Relaxed structures: amorphous SiO2/HfO2 with an oxide layer of 75% Ga and 25% Lu

Each slab has the added oxide between SiO2 below and HfO2 above. Learned potentials melted, quenched and relaxed it. DFT then relaxed only its middle, for up to 12 steps.

A slab (Ga6Hf24Lu2O108Si24), relaxed in r2SCAN:
164
Lattice="10.5 0 0 0 10.5 0 0 0 29" pbc="T T F"
O 3.771 7.743 5.425
O 9.585 5.311 5.528
O 9.933 0.17 5.703
O 9.465 2.635 5.651
O 1.26 6.575 5.702
O 5.697 9.625 5.705
O 1.648 9.165 5.803
O 7.476 1.032 6.066
Si 2.315 7.725 6.121
O 9.752 8.157 6.081
O 6.062 6.858 6.196
Si 5.131 8.196 6.212
Si 10.224 6.617 6.266
Si 9.016 1.282 6.419
O 4.958 1.707 6.402
Si 0.182 9.459 6.419
Si 6.038 0.501 6.528
Si 9.757 3.975 6.456
O 5.662 4.224 6.77
O 0.708 3.971 7.173
Si 4.71 3.021 7.34
O 3.136 3.356 7.368
Si 5.891 5.716 7.37
O 8.655 4.036 7.645
O 2.402 7.455 7.731
O 9.818 6.382 7.838
O 4.741 8.423 7.782
O 9.345 1.273 8.04
O 0.458 9.829 7.994
O 6.136 0.165 8.088
Si 1.774 3.389 8.239
O 4.539 5.926 8.261
O 7.151 5.95 8.359
Si 8.667 5.42 8.479
Si 3.788 7.325 8.538
O 1.317 1.88 8.669
Si 0.189 0.711 8.828
O 5.104 2.772 8.884
O 1.95 4.229 9.588
Si 6.452 10.479 9.664
O 9.094 5.088 9.989
O 3.443 7.829 10.006
O 7.744 9.491 9.965
O 0.067 0.361 10.372
O 6.672 1.468 10.355
Si 5.565 2.708 10.441
O 5.262 9.658 10.392
O 5.546 6.905 10.986
O 9.116 7.431 11.045
Si 4.636 8.301 11.01
O 5.869 4.231 11.078
Si 1.977 4.773 11.11
O 0.879 5.995 11.135
Si 9.754 5.928 11.189
Si 8.155 8.688 11.326
O 3.46 5.325 11.418
O 4.474 2.157 11.504
Si 5.044 5.527 11.721
Si 0.038 10.366 11.877
O 0.939 9.015 12.113
O 1.572 3.701 12.22
O 9.002 9.868 12.202
O 3.986 8.63 12.428
O 9.379 5.101 12.535
O 7.052 8.495 12.467
O 0.336 1.073 12.89
Si 4.605 1.677 13.069
O 5.732 0.535 13.241
Ga 1.689 2.299 13.298
O 5.061 5.968 13.348
O 3.119 1.247 13.499
Si 0.786 8.277 13.541
O 10.106 7.194 13.736
Ga 3.985 7.522 13.8
Hf 7.319 10.051 13.776
Si 9.556 5.658 14.045
O 5.022 2.918 14.063
O 2.088 7.382 14.136
O 8.53 0.854 14.536
O 0.389 9.465 14.561
Ga 10.282 0.881 14.845
O 8.185 5.615 14.8
O 0.27 5.017 14.993
O 0.93 2.386 15.051
Lu 6.37 6.43 15.324
O 4.808 7.975 15.346
O 7.381 8.836 15.387
Ga 1.364 6.376 15.583
O 2.727 9.678 15.9
Hf 4.938 2.774 16
O 5.202 0.789 16.188
Ga 1.09 9.263 16.327
O 5.265 4.844 16.393
O 0.054 0.232 16.637
O 2.431 5.307 16.581
Hf 1.265 3.598 16.714
O 0.525 7.556 16.724
Hf 4.44 9.548 16.737
O 3.068 2.586 16.903
Ga 7.722 9.594 16.971
O 6.524 2.892 17.264
O 7.064 6.483 17.444
O 8.148 0.702 17.611
O 10.367 2.515 17.811
O 6.183 9.149 18.011
O 10.386 5.267 18.067
O 3.569 7.88 18.061
Hf 6.293 4.749 18.168
O 8.839 8.724 18.309
O 3.52 0 18.433
Hf 10.234 0.485 18.55
Lu 3.225 5.646 18.587
Hf 10.335 7.255 18.702
O 0.881 9.198 18.731
Hf 7.078 1.858 18.853
O 1.866 3.795 18.862
O 4.556 3.913 18.868
Hf 3.324 2.171 18.978
O 7.985 3.817 19.05
Hf 6.995 7.671 19.048
Hf 10.009 3.77 19.297
Hf 2.758 8.965 19.388
O 5.417 6.369 19.498
O 1.523 1.189 19.59
O 5.24 1.423 19.591
O 1.671 6.797 19.612
O 8.894 1.434 19.731
O 8.658 6.559 19.663
O 3.402 2.624 21.212
O 6.901 2.625 21.215
O 10.397 2.625 21.218
O 3.404 7.877 21.228
O 6.905 7.879 21.229
O 10.402 7.876 21.228
O 3.401 0.097 21.414
O 6.901 0.098 21.422
O 10.401 0.098 21.415
O 3.403 5.35 21.411
O 6.902 5.353 21.416
O 10.403 5.35 21.416
Hf 1.651 1.214 21.698
Hf 5.151 1.213 21.7
Hf 8.651 1.216 21.704
Hf 1.653 6.467 21.709
Hf 5.152 6.468 21.708
Hf 8.653 6.468 21.71
Hf 3.401 3.877 22.796
Hf 6.9 3.877 22.8
Hf 10.401 3.879 22.802
Hf 3.401 9.131 22.811
Hf 6.902 9.13 22.815
Hf 10.401 9.132 22.811
O 1.653 2.586 23.167
O 5.15 2.583 23.169
O 8.648 2.585 23.175
O 1.653 5.026 23.23
O 5.149 5.024 23.229
O 8.651 5.026 23.23
O 1.651 7.838 23.182
O 5.153 7.835 23.184
O 8.654 7.838 23.185
O 1.651 10.281 23.232
O 5.148 10.279 23.236
O 8.652 10.28 23.236

A slab (Ga6Hf24Lu2O108Si24), relaxed in r2SCAN:
164
Lattice="10.5 0 0 0 10.5 0 0 0 29" pbc="T T F"
O 0.125 0.099 5.386
O 0.422 7.996 5.444
O 2.744 9.601 5.593
O 8.546 9.056 5.69
O 8.246 1.367 5.81
Si 1.164 9.407 5.852
O 7.656 3.997 5.995
O 8.871 6.288 5.953
Si 9.131 0.048 6.093
Si 9.46 7.758 6.173
O 4.395 0.877 6.543
O 6.388 6.367 6.53
O 4.925 8.612 6.608
Si 7.702 5.45 6.729
Si 7.792 2.586 6.8
Si 3.871 9.848 6.778
O 3.899 6.18 7.25
Si 5.206 7.167 7.291
O 3.931 3.467 7.354
O 6.352 2.299 7.454
O 1.158 9.436 7.463
Si 4.771 2.083 7.586
O 9.299 10.493 7.722
O 9.624 7.905 7.809
O 8.867 2.793 8.011
Si 3.706 4.853 8.186
O 7.91 5.144 8.335
Si 10.282 9.322 8.27
O 3.472 9.816 8.366
O 1.923 2.076 8.662
O 2.251 5.004 8.885
O 5.641 7.363 8.856
Si 2.987 0.819 9.137
O 4.45 1.598 9.099
Si 8.786 3.986 9.122
O 10.405 4.137 9.33
Si 1.449 3.564 9.388
O 4.749 5.041 9.462
O 0.04 9.487 9.873
Si 5.437 6.375 10.098
O 8.041 3.48 10.431
O 2.301 0.266 10.491
O 1.804 3.186 10.914
O 6.789 5.953 10.87
Si 1.195 9.716 10.984
O 4.698 7.341 11.213
O 1.91 8.317 11.298
O 6.353 1.947 11.742
Si 7.637 2.95 11.888
O 2.646 5.807 11.896
Ga 1.497 4.433 12.154
O 10.299 4.957 12.286
Si 7.15 5.847 12.445
Si 2.309 7.243 12.423
O 0.62 10.3 12.455
O 3.862 1.018 12.726
O 8.788 2.215 12.718
O 7.361 4.29 12.825
O 8.317 6.873 12.812
Si 5.043 7.564 12.779
Si 5.327 1.596 12.97
O 6.065 8.773 13.04
O 5.795 6.232 13.325
Ga 9.969 6.328 13.324
O 8.503 9.982 13.259
O 3.546 7.799 13.439
O 1.108 7.272 13.544
O 5.153 3.011 13.697
Si 10.015 10.344 13.694
O 1.979 3.665 13.781
Lu 2.161 1.464 13.857
Si 7.023 9.72 13.935
O 6.149 0.573 14.024
O 10.378 1.24 14.444
Ga 8.995 2.584 14.486
O 10.452 9.236 14.855
O 9.699 4.128 15.112
O 2.919 10.23 15.133
O 9.521 6.664 15.164
Hf 5.666 3.933 15.305
Si 2.407 4.167 15.297
O 3.903 4.764 15.29
Lu 1.984 8.279 15.333
O 7.405 9.111 15.417
O 7.507 2.512 15.593
Ga 9.073 8.358 15.746
O 7.307 5.293 15.835
O 2.243 2.59 15.89
Si 8.96 5.293 15.9
O 1.586 5.367 16.042
Ga 4.229 0.493 16.172
O 4.997 2.144 16.218
O 5.642 0.005 17.343
O 1.258 8.039 17.309
Hf 6.779 2.026 17.433
O 5.633 4.108 17.466
O 9.184 5.563 17.481
O 8.917 8.307 17.54
O 3.143 0.377 17.741
O 3.612 7.149 17.67
O 8.117 0.53 17.892
Hf 1.981 2.215 17.914
O 6.308 7.345 17.89
O 2.998 4.034 17.964
Hf 7.058 5.451 18.032
Hf 2.083 5.901 17.982
Hf 7.061 9.195 18.041
O 0.701 0.582 18.249
O 0.417 3.287 18.21
O 7.882 3.545 18.261
Ga 1.689 9.437 18.502
O 5.583 2.061 19.191
Hf 4.468 0.344 19.34
Hf 4.483 3.896 19.293
Hf 9.523 4.032 19.298
O 0.512 5.907 19.276
Hf 4.671 7.318 19.325
Hf 9.726 7.417 19.277
Hf 9.534 0.315 19.352
O 5.643 9.202 19.544
O 5.692 5.523 19.585
O 3.058 2.12 19.741
O 0.291 9.049 19.689
O 3.088 9.173 19.733
O 3.192 5.736 19.802
O 8.344 5.808 19.783
O 8.257 9.149 19.786
O 8.944 2.135 19.93
O 4.296 0.411 21.444
O 4.296 3.918 21.449
O 4.295 7.411 21.446
O 9.548 0.413 21.455
O 9.547 3.915 21.456
O 9.548 7.409 21.456
O 1.769 0.411 21.642
O 7.02 0.412 21.645
O 1.766 3.915 21.636
O 7.021 3.913 21.646
O 1.766 7.409 21.642
O 7.02 7.413 21.648
Hf 2.885 2.164 21.924
Hf 8.138 2.162 21.936
Hf 2.886 5.662 21.928
Hf 8.138 5.664 21.939
Hf 2.884 9.16 21.925
Hf 8.136 9.163 21.938
Hf 0.303 0.411 23.037
Hf 5.546 0.411 23.03
Hf 0.304 3.912 23.037
Hf 5.55 3.913 23.033
Hf 0.301 7.41 23.04
Hf 5.545 7.412 23.034
O 4.253 2.163 23.398
O 9.508 2.162 23.41
O 4.252 5.671 23.407
O 9.505 5.668 23.416
O 4.253 9.164 23.399
O 9.509 9.164 23.409
O 1.45 2.165 23.453
O 6.694 2.162 23.457
O 1.45 5.657 23.46
O 6.694 5.661 23.461
O 1.451 9.159 23.459
O 6.695 9.163 23.462

A slab (Ga6Hf24Lu2O108Si24), relaxed in r2SCAN:
164
Lattice="10.5 0 0 0 10.5 0 0 0 29" pbc="T T F"
O 7.008 1.477 5.429
O 7.602 4.289 5.462
O 7.91 9.407 5.515
O 3.692 1.853 5.629
O 3.615 4.779 5.73
O 8.846 6.849 5.688
O 2.352 7.379 5.805
O 5.194 10.15 5.833
O 0.074 8.82 6.038
O 2.514 9.981 6.131
Si 6.789 10.482 6.074
Si 7.038 2.917 6.199
Si 9.007 8.393 6.24
Si 7.943 5.652 6.335
Si 3.836 0.393 6.383
Si 3.943 3.288 6.384
Si 1.629 8.667 6.526
Si 2.973 6.073 6.552
O 6.534 6.389 6.647
O 5.534 3.272 6.74
O 1.665 5.462 7.303
O 8.116 2.613 7.365
O 2.869 3.189 7.614
O 4.109 6.675 7.558
O 8.678 5.124 7.699
O 6.96 10.434 7.694
O 8.649 8.45 7.839
O 0.127 3.354 7.917
O 3.984 0.674 7.989
Si 5.672 6.67 7.978
Si 1.584 4.051 8.082
Si 9.042 3.619 8.213
O 1.655 8.47 8.152
Si 7.398 9.168 8.615
O 6.181 8.06 8.674
O 5.913 5.393 8.946
Si 3.588 0.362 9.53
O 1.925 4.287 9.656
Si 2.074 8.414 9.7
O 8.635 3.551 9.757
O 3.47 9.257 9.767
O 2.111 0.988 9.896
O 2.092 6.844 9.964
O 7.756 9.551 10.134
O 9.93 1 10.226
O 5.485 3.263 10.44
Si 5.578 4.863 10.433
O 0.89 9.238 10.494
O 4.669 0.886 10.617
Si 2.514 5.452 10.603
Si 0.806 0.361 10.662
Ga 8.682 2.177 10.86
O 4.114 5.423 10.883
Si 5.495 2.002 11.448
O 6.759 5.244 11.482
Si 7.475 8.977 11.643
O 7.067 1.609 11.728
O 8.076 7.468 11.744
O 9.527 5.306 11.922
O 5.915 9.016 11.925
O 1.723 5.179 11.989
O 2.741 8.127 12.104
Si 8.032 5.932 12.177
O 1.062 0.524 12.329
O 9.399 2.393 12.57
Ga 4.399 8.56 12.736
O 8.375 9.783 12.741
Si 0.382 5.522 12.785
O 4.744 2.37 12.865
Ga 1.939 9.497 12.945
Ga 8.633 0.912 13.3
O 0.344 7.043 13.368
Lu 0.73 2.358 13.727
O 3.589 9.967 13.716
O 7.856 5.7 13.802
O 0.537 4.538 14.087
O 4.838 7.53 14.187
Si 4.047 2.63 14.315
O 3.37 4.112 14.495
O 2.701 1.7 14.566
O 9.753 1.11 14.782
O 1.216 9.04 14.762
Si 0.783 7.477 14.858
O 7.31 8.271 15.087
Si 5.715 8.094 15.361
O 5.124 2.437 15.514
Hf 7.955 6.496 15.513
O 1.912 6.566 15.559
Lu 2.932 10.293 15.68
Hf 1.976 4.596 15.774
O 9.939 7.082 15.799
O 0.772 2.995 16.038
O 5.21 9.477 16.069
O 5.91 6.625 16.296
Ga 10.313 1.547 16.476
O 1.084 0.354 17.178
O 8.406 5.276 17.238
Ga 4.953 2.674 17.314
O 3.529 4.394 17.408
O 3.678 1.137 17.534
O 3.177 8.959 17.474
O 9.066 0.802 17.63
Hf 10.054 6.374 17.829
O 8.684 8.133 17.834
O 1.036 5.102 17.862
O 6.167 1.385 18.038
Hf 5.03 5.967 18.022
Hf 5.039 10.02 18.038
O 6.004 4.12 18.087
Hf 10.252 9.62 18.21
O 0.813 7.848 18.261
O 5.462 8 18.384
Hf 2.329 1.105 19.117
O 1.174 2.68 19.131
Hf 7.719 4.606 19.098
Hf 7.775 1.023 19.158
Hf 2.369 4.253 19.177
Hf 2.546 8.293 19.161
Hf 7.315 8.049 19.295
O 3.44 6.308 19.423
O 6.543 9.889 19.438
O 6.457 6.143 19.489
O 8.55 2.853 19.61
O 9.104 6.167 19.64
O 1.211 9.918 19.575
O 3.702 2.781 19.669
O 8.994 9.848 19.749
O 3.78 9.934 19.721
O 2.529 1.08 21.327
O 7.779 1.063 21.326
O 2.53 4.574 21.32
O 7.779 4.564 21.321
O 2.529 8.082 21.323
O 7.779 8.067 21.324
O 5.058 1.071 21.519
O 10.308 1.073 21.522
O 5.058 4.571 21.516
O 10.308 4.571 21.522
O 5.058 8.074 21.518
O 10.306 8.076 21.523
Hf 3.943 2.822 21.805
Hf 9.194 2.821 21.808
Hf 3.946 6.323 21.802
Hf 9.196 6.32 21.807
Hf 3.942 9.823 21.809
Hf 9.192 9.823 21.811
Hf 1.279 1.076 22.913
Hf 6.528 1.066 22.91
Hf 1.284 4.574 22.908
Hf 6.531 4.566 22.906
Hf 1.281 8.077 22.91
Hf 6.529 8.067 22.909
O 0.133 2.826 23.338
O 2.576 2.829 23.282
O 5.382 2.819 23.333
O 7.823 2.815 23.279
O 0.139 6.325 23.333
O 2.579 6.326 23.274
O 5.385 6.32 23.33
O 7.828 6.311 23.279
O 0.131 9.828 23.339
O 2.574 9.828 23.284
O 5.381 9.819 23.337
O 7.823 9.812 23.285

A slab (Ga6Hf24Lu2O108Si24), relaxed in r2SCAN:
164
Lattice="10.5 0 0 0 10.5 0 0 0 29" pbc="T T F"
O 0.666 5.363 5.374
O 9.705 2.914 5.456
O 2.442 7.147 5.744
O 4.953 0.424 5.815
O 10.183 0.298 5.883
O 7.594 1.298 5.894
O 0.193 8.203 5.981
O 2.316 9.972 5.981
Si 9.18 1.547 6.233
Si 10.303 4.247 6.19
O 4.221 5.457 6.222
Si 0.956 6.766 6.197
O 5.508 2.968 6.35
O 4.506 8.368 6.443
Si 0.749 9.684 6.446
Si 6.073 1.426 6.497
O 6.653 5.391 6.488
Si 3.874 9.891 6.518
O 9.153 5.271 6.649
Si 3.725 6.947 6.68
Si 5.353 4.503 6.867
O 0.578 3.699 7.511
Si 7.882 5.614 7.493
O 9.308 1.839 7.831
O 0.909 6.389 7.797
O 6.154 0.969 8.062
O 7.91 7.113 8.144
O 0.769 9.697 8.08
O 3.804 10.355 8.082
O 3.369 6.848 8.276
O 5.13 4.514 8.488
Si 10.492 2.656 8.607
O 7.689 4.542 8.714
Si 4.909 0.551 9.031
O 1.204 1.643 8.984
Si 2.011 6.292 8.982
Si 0.797 0.105 9.415
Si 6.317 4.777 9.573
O 4.347 1.925 9.682
O 2.299 4.849 9.686
Si 7.731 7.227 9.765
O 9.952 3.389 9.94
O 7.653 8.818 10.011
O 9.788 10.494 10.039
O 6.401 6.314 10.115
O 1.567 7.293 10.18
O 5.318 10.105 10.271
O 1.832 10.171 10.546
O 6.118 3.688 10.748
O 8.936 6.677 10.705
Si 8.652 9.758 10.894
Si 4.843 2.687 11.002
Si 2.491 4.581 11.292
O 7.595 0.378 11.475
O 3.643 3.516 11.631
Si 10.154 3.498 11.554
Si 5.989 0.016 11.676
Si 1.835 7.215 11.79
O 1.097 4.098 11.899
O 5.573 1.614 12.009
O 2.856 5.974 12.028
O 10.165 1.968 12.112
O 9.211 8.842 12.085
Si 2.171 10.091 12.136
Si 9.345 7.214 12.217
O 8.928 4.183 12.332
O 2.54 8.523 12.379
O 3.322 0.587 12.537
O 0.412 6.909 12.498
O 5.692 9.509 12.866
Lu 7.725 2.401 12.967
O 0.889 10.381 13.084
O 8.418 6.682 13.401
Si 0.041 1.172 13.519
O 9.024 0.75 13.88
O 6.607 4.125 14.103
Lu 4.444 0.727 14.29
Ga 8.211 5.055 14.257
O 6.555 1.381 14.362
Ga 5.77 8.475 14.443
O 0.744 2.122 14.63
O 8.608 3.202 14.973
O 7.45 9.127 15.059
O 4.314 9.263 15.19
O 4.454 2.641 15.289
Ga 7.904 0.4 15.363
O 6.036 6.904 15.353
O 2.787 0.612 15.928
Hf 6.447 3.118 15.898
Ga 10.009 2.555 15.971
O 8.618 5.804 15.962
Ga 2.98 2.357 16.269
Hf 7.822 7.654 16.391
O 9.461 0.819 16.481
O 6.718 1.098 16.681
Hf 3.071 9.348 16.886
O 5.283 4.448 17.049
Ga 5.099 6.273 16.953
O 0.209 3.672 17.219
O 3.676 7.457 17.227
O 7.9 3.624 17.53
O 9.394 7.375 17.75
O 1.106 9.133 17.728
O 2.832 3.107 17.826
O 7.951 9.353 17.759
Hf 9.408 5.262 17.904
O 6.456 7.31 17.865
O 4.502 9.801 18.153
Hf 9.869 10.474 18.257
Hf 6.37 0.227 18.424
O 0.635 1.324 18.83
O 5.705 2.038 18.846
O 0.737 5.825 18.79
Hf 4.518 3.894 19.036
O 8.223 0.961 19.147
Hf 1.081 3.219 19.111
O 4.505 5.94 19.074
Hf 0.897 7.722 19.268
Hf 4.529 7.875 19.343
Hf 7.761 2.924 19.404
O 8.209 5.893 19.354
Hf 7.985 7.799 19.395
O 9.661 3.739 19.74
O 2.692 8.476 19.802
O 9.764 8.93 19.839
O 6.263 8.985 19.901
O 2.742 3.926 20.017
O 6.269 4.107 20.012
O 0.961 2.573 21.58
O 4.464 2.571 21.575
O 7.963 2.575 21.575
O 0.97 7.824 21.562
O 4.464 7.822 21.573
O 7.963 7.824 21.566
O 0.969 5.098 21.764
O 4.467 5.098 21.765
O 7.967 5.102 21.763
O 4.468 10.349 21.772
O 0.967 10.353 21.759
O 7.965 10.352 21.766
Hf 9.716 9.239 22.045
Hf 2.717 3.983 22.059
Hf 6.217 3.984 22.054
Hf 9.716 3.986 22.059
Hf 2.716 9.235 22.051
Hf 6.217 9.236 22.056
Hf 0.97 6.575 23.148
Hf 0.966 1.318 23.16
Hf 4.467 1.321 23.161
Hf 7.967 1.323 23.159
Hf 4.468 6.569 23.155
Hf 7.968 6.574 23.151
O 2.716 2.615 23.535
O 6.214 2.615 23.53
O 9.71 2.619 23.537
O 2.711 7.867 23.526
O 6.22 7.864 23.528
O 9.718 7.87 23.516
O 2.713 0.172 23.579
O 6.219 0.173 23.587
O 9.719 0.175 23.576
O 2.719 5.425 23.58
O 6.218 5.423 23.579
O 9.719 5.429 23.578

A slab (Ga6Hf24Lu2O108Si24), relaxed in r2SCAN:
164
Lattice="10.5 0 0 0 10.5 0 0 0 29" pbc="T T F"
O 9.567 7.525 5.212
O 6.724 8.22 5.191
O 1.742 6.793 5.668
O 4.538 7.1 5.711
Si 8.147 7.855 5.98
Si 5.357 8.448 6.129
Si 0.199 6.823 6.19
O 7.968 3.675 6.36
O 10.166 5.298 6.44
Si 3.17 6.574 6.44
O 4.016 9.436 6.471
O 5.403 3.307 6.641
O 6.979 1.038 6.653
O 3.407 5.007 6.691
O 7.877 6.436 6.824
O 8.493 9.266 6.762
Si 6.842 2.643 6.988
Si 8.683 5.002 7.046
O 6.141 8.973 7.486
Si 7.304 10.127 7.473
Si 4.506 4.257 7.607
O 0.11 7.643 7.592
O 3.148 7.397 7.845
Si 3.329 9.028 7.919
O 1.824 9.548 8.169
O 5.345 5.358 8.521
O 6.963 2.756 8.598
O 3.683 3.305 8.618
O 8.854 4.557 8.619
Si 0.592 8.653 8.756
O 7.638 0.006 9
O 9.391 1.949 9.246
O 4.172 9.455 9.235
O 10.077 9.801 9.239
Si 8.335 3.199 9.407
Si 9.026 0.41 9.699
O 2.043 4.834 9.842
O 1.041 7.805 10.04
Si 3.206 3.759 10.083
Si 5.198 5.749 10.118
O 4.081 6.976 10.341
Si 4.383 8.599 10.577
Ga 1.855 6.382 10.661
O 4.497 4.48 10.829
O 2.771 2.475 10.928
O 6.532 6.293 10.882
O 8.023 3.407 11.009
O 5.918 8.781 11.025
O 8.738 0.38 11.254
O 8.582 7.956 11.449
Si 7.014 7.712 11.596
O 3.26 8.913 11.677
O 0.649 9.602 12.316
O 0.582 2.065 12.37
Si 2.167 2.106 12.365
O 1.453 6.058 12.373
O 9.607 4.724 12.526
Ga 9.805 0.835 12.585
Si 8.403 3.649 12.585
Si 2.228 9.642 12.675
O 2.751 0.656 12.791
Ga 9.659 8.532 12.819
O 6.777 7.864 13.218
Si 0.215 5.622 13.298
O 8.657 2.255 13.458
O 2.716 3.185 13.464
O 7.205 4.338 13.466
O 9.059 10.032 13.795
O 10.088 7.075 13.885
O 2.405 8.914 14.107
O 5.001 5.226 14.527
O 0.612 4.926 14.69
Si 6.533 4.825 14.834
Si 6.434 7.827 14.759
Si 3.228 2.818 14.931
O 4.855 8.073 14.927
O 4.78 2.374 14.971
Lu 8.301 0.888 15.163
O 7.115 6.375 15.246
Si 3.31 8.362 15.291
O 2.512 1.513 15.587
O 2.723 6.881 15.673
Ga 3.943 5.56 15.905
O 7.151 8.707 15.932
Lu 0.597 6.511 16.002
O 2.972 3.994 16.081
O 6.761 3.997 16.192
O 10.058 0.632 16.326
O 6.555 0.681 16.416
Ga 5.022 1.608 16.571
O 9.905 8.236 16.584
O 3.131 9.244 16.586
Ga 1.127 1.411 16.651
Hf 8.143 7.147 17.031
O 9.42 5.598 17.111
O 4.325 5.564 17.756
O 1.146 2.887 17.881
O 4.79 2.971 17.946
O 4.583 0.435 18.042
O 1.429 5.499 17.974
Hf 9.988 9.646 18.016
O 1.45 0.266 18.102
O 6.732 6.239 18.057
Hf 6.611 9.86 18.076
O 8.375 0.539 18.173
O 8.359 3.382 18.34
Hf 2.954 4.049 18.293
Hf 6.535 4.198 18.267
Hf 10.144 4.277 18.483
O 5.193 8.454 18.546
O 8.19 8.573 18.468
Hf 3.108 9.32 18.564
O 1.02 8.362 18.751
Hf 4.958 6.626 19.467
Hf 4.787 1.585 19.739
Hf 8.338 1.723 19.737
O 2.979 2.623 19.748
Hf 1.46 6.666 19.701
Hf 1.241 1.473 19.757
O 6.501 2.63 19.77
O 3.209 7.724 19.792
O 6.461 0.117 19.995
O 10.146 2.708 19.951
O 3.071 5.25 20.011
O 10.272 5.448 20.047
O 10.115 0.098 20.054
O 6.171 5.142 20.107
O 3.063 0.104 20.158
O 1.299 1.241 21.773
O 4.811 1.242 21.771
O 8.304 1.248 21.771
O 1.308 6.491 21.766
O 4.803 6.493 21.768
O 8.303 6.496 21.765
O 1.305 3.961 21.962
O 4.804 3.964 21.958
O 8.304 3.968 21.966
O 1.302 9.214 21.963
O 4.803 9.215 21.967
O 8.303 9.219 21.962
Hf 3.054 5.08 22.249
Hf 6.553 5.082 22.248
Hf 10.055 5.08 22.248
Hf 3.053 10.328 22.254
Hf 6.553 10.334 22.256
Hf 10.053 10.334 22.255
Hf 1.303 2.494 23.356
Hf 4.805 2.496 23.353
Hf 8.304 2.495 23.357
Hf 1.302 7.741 23.352
Hf 4.803 7.743 23.355
Hf 8.302 7.746 23.35
O 3.056 1.199 23.723
O 6.558 1.201 23.731
O 10.051 1.2 23.732
O 3.054 6.447 23.724
O 10.056 6.449 23.72
O 6.553 6.45 23.723
O 3.054 3.641 23.779
O 6.551 3.644 23.777
O 10.055 3.643 23.78
O 3.05 8.889 23.782
O 6.554 8.892 23.78
O 10.052 8.891 23.779

A slab (Ga6Hf24Lu2O108Si24), relaxed in r2SCAN:
164
Lattice="10.5 0 0 0 10.5 0 0 0 29" pbc="T T F"
O 8.241 4.316 5.313
O 5.349 4.508 5.446
O 0.232 5.026 5.433
O 10.277 2.437 5.835
O 2.716 5.594 5.846
O 0.695 7.567 5.903
Si 9.689 3.949 6.019
Si 6.854 4.629 6.128
O 0.072 10.287 6.081
O 8.18 1.117 6.275
Si 1.188 6.043 6.25
O 2.595 9.152 6.262
Si 3.985 4.705 6.372
O 5.634 1.477 6.495
Si 9.772 1.103 6.633
O 3.477 3.138 6.61
O 6.851 6.189 6.638
Si 0.996 9.025 6.569
O 5.046 8.304 7.074
Si 7.044 1.832 7.19
Si 4.295 1.884 7.307
O 6.988 3.467 7.279
Si 3.743 9.258 7.411
O 3.729 0.395 7.624
O 9.613 4.097 7.646
O 4.532 5.652 7.622
Si 5.669 6.847 7.577
O 0.929 5.877 7.861
O 0.747 9.041 8.18
O 9.845 1.242 8.284
O 7.288 1.22 8.686
O 4.702 2.615 8.692
Si 10.188 5.199 8.684
O 3.22 8.6 8.804
O 8.946 6.193 8.969
O 6.398 7.083 9.002
Si 1.741 8.464 9.433
Si 8.727 1.388 9.475
O 3.135 4.591 9.749
Si 7.779 6.959 9.769
Si 4.327 3.496 9.999
O 0.448 4.663 9.999
O 8.277 8.456 9.966
O 1.712 6.945 10.08
O 8.776 2.697 10.455
O 5.691 4.223 10.51
Si 1.874 5.362 10.46
O 9.04 0.261 10.563
O 1.554 9.421 10.73
O 3.747 2.426 11.094
O 7.339 6.29 11.15
Si 8.639 9.372 11.215
Si 6.526 5.009 11.672
O 1.991 5.001 12.04
O 9.891 8.73 11.997
Si 8.729 2.917 12.096
Si 0.968 9.086 12.215
O 7.712 4.153 12.341
O 7.418 9.494 12.287
Si 3.973 1.932 12.624
O 10.19 3.227 12.742
Ga 1.436 3.441 12.706
O 5.445 5.441 12.816
O 4.524 0.45 12.853
O 1.668 7.796 12.887
O 8.084 1.73 12.974
O 0.998 10.349 13.231
O 5.096 2.91 13.269
O 2.533 2.188 13.402
O 8.186 7.515 13.733
Si 7.7 9.034 13.813
Si 5.002 4.365 13.946
O 3.487 4.502 14.508
Ga 1.364 7.14 14.503
O 8.728 10.165 14.509
Ga 5.182 10.456 14.457
Ga 7.932 1.551 14.751
O 6.39 9.096 14.78
Ga 0.07 10.168 14.762
O 10.479 5.929 14.923
Ga 8.801 6.688 15.142
O 5.968 4.475 15.201
O 6.21 1.252 15.44
O 3.693 9.904 15.367
O 2.82 6.673 15.557
O 0.802 8.61 15.588
Si 2.947 5.068 15.937
O 8.858 2.543 16.011
O 0.407 0.883 16.1
Lu 2.577 1.005 16.129
O 8.147 5.298 16.139
O 1.57 4.252 16.221
Hf 10.015 4.393 16.415
O 8.83 8.049 16.428
Lu 3.715 8.409 16.894
Hf 6.24 5.159 16.98
O 5.696 7.136 16.971
O 7.869 0.068 17.151
O 4.096 1.946 17.193
O 4.014 4.864 17.158
Hf 7.049 8.672 17.27
Hf 0.131 8.114 17.463
Hf 6.047 1.214 17.564
Hf 9.459 1.194 17.723
O 10.036 6.072 17.743
O 5.394 9.791 17.716
O 2.524 10.074 17.739
O 5.982 3.35 17.884
O 1.964 7.289 17.877
O 10.319 3.126 17.965
O 10.479 9.945 18.343
O 7.816 1.869 18.807
Hf 3.957 3.332 18.796
O 7.568 4.99 18.889
O 7.717 7.953 18.944
O 2.417 1.924 19.255
O 2.363 4.663 19.39
Hf 8.844 6.406 19.406
Hf 1.709 10.406 19.474
Hf 0.894 3.254 19.603
O 5.267 1.845 19.742
O 10.465 7.727 19.719
Hf 6.864 3.301 19.78
Hf 1.831 6.753 19.777
O 0.011 1.392 19.945
O 5.129 4.586 19.977
O 2.43 8.59 20.049
O 10.276 4.942 20.078
O 8.736 3.146 21.581
O 3.487 3.153 21.58
O 3.485 6.648 21.58
O 8.735 6.65 21.58
O 3.484 10.146 21.579
O 8.735 10.149 21.581
O 0.766 3.147 21.776
O 6.014 3.148 21.778
O 0.764 6.643 21.777
O 6.014 6.649 21.775
O 0.762 10.146 21.776
O 6.015 10.149 21.777
Hf 4.903 1.397 22.061
Hf 10.151 1.398 22.062
Hf 4.9 4.898 22.063
Hf 10.151 4.895 22.063
Hf 4.9 8.399 22.062
Hf 10.15 8.395 22.062
Hf 2.238 3.147 23.166
Hf 7.488 3.147 23.167
Hf 2.238 6.645 23.166
Hf 7.486 6.648 23.165
Hf 2.237 10.146 23.163
Hf 7.489 10.148 23.167
O 3.535 1.399 23.532
O 8.785 1.401 23.538
O 3.534 4.901 23.538
O 8.782 4.898 23.535
O 3.535 8.397 23.537
O 8.786 8.398 23.538
O 1.093 1.397 23.589
O 6.343 1.397 23.592
O 1.091 4.896 23.593
O 6.341 4.899 23.59
O 1.094 8.396 23.587
O 6.343 8.4 23.589
